Relaxed surfaces of InGa (P4/mmm)

Miller indices refer to the conventional cell with roughly a = 3.2 Å, c = 4.3 Å. A slab's termination, or an adsorbate's site, needn't be the most stable one. Unless it was free, the lattice is the bulk crystal's, which may come from another functional.

A (101) slab (6 Ga and 6 In atoms), relaxed in r2SCAN+rVV10 with the first 4 atoms held:
12
Lattice="3.2182 0 0 0 5.2845 0 0 0 27.1031" pbc="T T F"
Ga 1.609 2.047 12.275
In 0 4.69 12.275
Ga 1.609 0.087 14.828
In 0 2.73 14.828
In 0 3.011 7.057
Ga 1.609 0.312 7.434
In 0 1.374 9.79
Ga 1.609 3.943 9.757
In 0 0.761 17.313
Ga 1.609 3.476 17.346
Ga 1.609 1.822 19.669
In 0 4.408 20.046

A (201) slab (22 Ga and 22 In atoms), relaxed in r2SCAN+rVV10 with the first 18 atoms held:
44
Lattice="3.2182 0 0 0 17.9594 0 0 0 30.8644" pbc="T T F"
Ga 1.609 0.227 12.428
Ga 1.609 9.206 12.428
In 0 6.673 13.179
In 0 15.653 13.179
Ga 1.609 4.14 13.93
Ga 1.609 13.119 13.93
In 0 1.606 14.681
In 0 10.586 14.681
Ga 1.609 8.053 15.432
Ga 1.609 17.033 15.432
In 0 5.52 16.183
In 0 14.499 16.183
Ga 1.609 2.986 16.934
Ga 1.609 11.966 16.934
In 0 0.453 17.686
In 0 9.433 17.686
Ga 1.609 6.899 18.437
Ga 1.609 15.879 18.437
In 0 17.672 7.048
In 0 3.895 8.245
Ga 1.609 15.423 8.342
In 0 12.995 8.556
Ga 1.609 1.499 8.93
Ga 1.609 6.141 9.142
Ga 1.609 10.706 9.411
In 0 8.353 9.981
In 0 17.065 10.233
Ga 1.609 14.353 10.985
In 0 2.48 11.352
Ga 1.609 4.926 11.381
In 0 11.862 11.684
In 0 4.244 19.18
Ga 1.609 11.18 19.483
In 0 13.626 19.512
Ga 1.609 1.752 19.879
In 0 17 20.631
In 0 7.753 20.884
Ga 1.609 5.399 21.454
Ga 1.609 9.965 21.723
Ga 1.609 14.606 21.935
In 0 3.111 22.308
Ga 1.609 0.683 22.522
In 0 12.211 22.619
In 0 16.393 23.816

A (100) slab (10 Ga and 10 In atoms), relaxed in r2SCAN+rVV10 with the first 10 atoms held:
20
Lattice="3.2182 0 0 0 8.3832 0 0 0 30.4311" pbc="T T F"
In 0 0 11.997
In 0 4.192 11.997
Ga 1.609 2.096 13.606
Ga 1.609 6.287 13.606
In 0 0 15.216
In 0 4.192 15.216
Ga 1.609 2.096 16.825
Ga 1.609 6.287 16.825
In 0 0 18.434
In 0 4.192 18.434
Ga 1.609 6.287 8.041
In 0 0.36 8.661
In 0 3.831 8.661
Ga 1.609 2.096 10.579
Ga 1.609 6.287 10.664
Ga 1.609 2.096 19.767
Ga 1.609 6.287 19.853
In 0 4.552 21.77
In 0 8.023 21.77
Ga 1.609 2.096 22.39

A (211) slab (12 Ga and 12 In atoms), relaxed in r2SCAN+rVV10 with the first 8 atoms held:
24
Lattice="5.2845 0 0 -1.3648 6.0349 0 0 0 29.3134" pbc="T T F"
Ga 0.682 2.131 12.615
In 0 5.148 12.615
In 3.325 2.989 13.976
Ga 2.642 6.007 13.976
In 1.365 0.83 15.337
Ga 0.682 3.847 15.337
Ga 4.007 1.688 16.699
In 3.325 4.705 16.699
In 0.339 2.341 7.1
Ga -0.89 5.329 7.748
In 3.102 0.376 8.184
Ga 2.79 3.339 8.645
In 0.196 3.602 9.971
Ga 0.471 0.598 10.131
In 3.192 1.519 11.182
Ga 2.672 4.616 11.278
Ga 0.653 5.238 18.035
In 1.498 2.3 18.131
Ga 4.218 3.221 19.183
In 4.493 0.217 19.342
Ga 1.9 0.48 20.669
In 1.588 3.443 21.129
Ga 4.215 4.524 21.566
In 4.35 1.478 22.213

A (210) slab (24 Ga and 24 In atoms), relaxed in r2SCAN+rVV10 with the first 22 atoms held:
48
Lattice="7.1961 0 0 0 8.3832 0 0 0 31.6107" pbc="T T F"
In 1.439 0 12.207
In 1.439 4.192 12.207
Ga 3.598 2.096 12.927
Ga 3.598 6.287 12.927
In 5.757 0 13.647
In 5.757 4.192 13.647
Ga 0.72 2.096 14.366
Ga 0.72 6.287 14.366
In 2.878 0 15.086
In 2.878 4.192 15.086
Ga 5.037 2.096 15.805
Ga 5.037 6.287 15.805
In 0 0 16.525
In 0 4.192 16.525
Ga 2.159 2.096 17.245
Ga 2.159 6.287 17.245
In 4.318 0 17.964
In 4.318 4.192 17.964
Ga 6.477 2.096 18.684
Ga 6.477 6.287 18.684
In 1.439 0 19.403
In 1.439 4.192 19.403
In 3.738 4.392 7.798
In 3.738 8.183 7.798
Ga 1.465 6.287 7.941
Ga 5.995 6.287 8.375
In 0.593 0.511 8.94
Ga 5.241 2.096 8.878
In 0.593 3.681 8.94
Ga 2.732 2.096 10.336
Ga 2.732 6.287 10.295
In 4.88 4.418 10.745
In 4.88 8.157 10.745
Ga 0.073 6.287 10.759
Ga 6.574 2.096 11.542
Ga 3.501 6.287 20.069
In 5.194 0.226 20.865
Ga 2.805 2.096 20.852
In 5.194 3.966 20.865
Ga 0.146 2.096 21.315
Ga 0.147 6.287 21.275
In 2.286 4.702 22.671
Ga 4.834 6.287 22.733
In 2.286 7.873 22.671
Ga 4.08 2.096 23.235
Ga 1.413 2.096 23.67
In 6.337 0.2 23.813
In 6.337 3.991 23.813
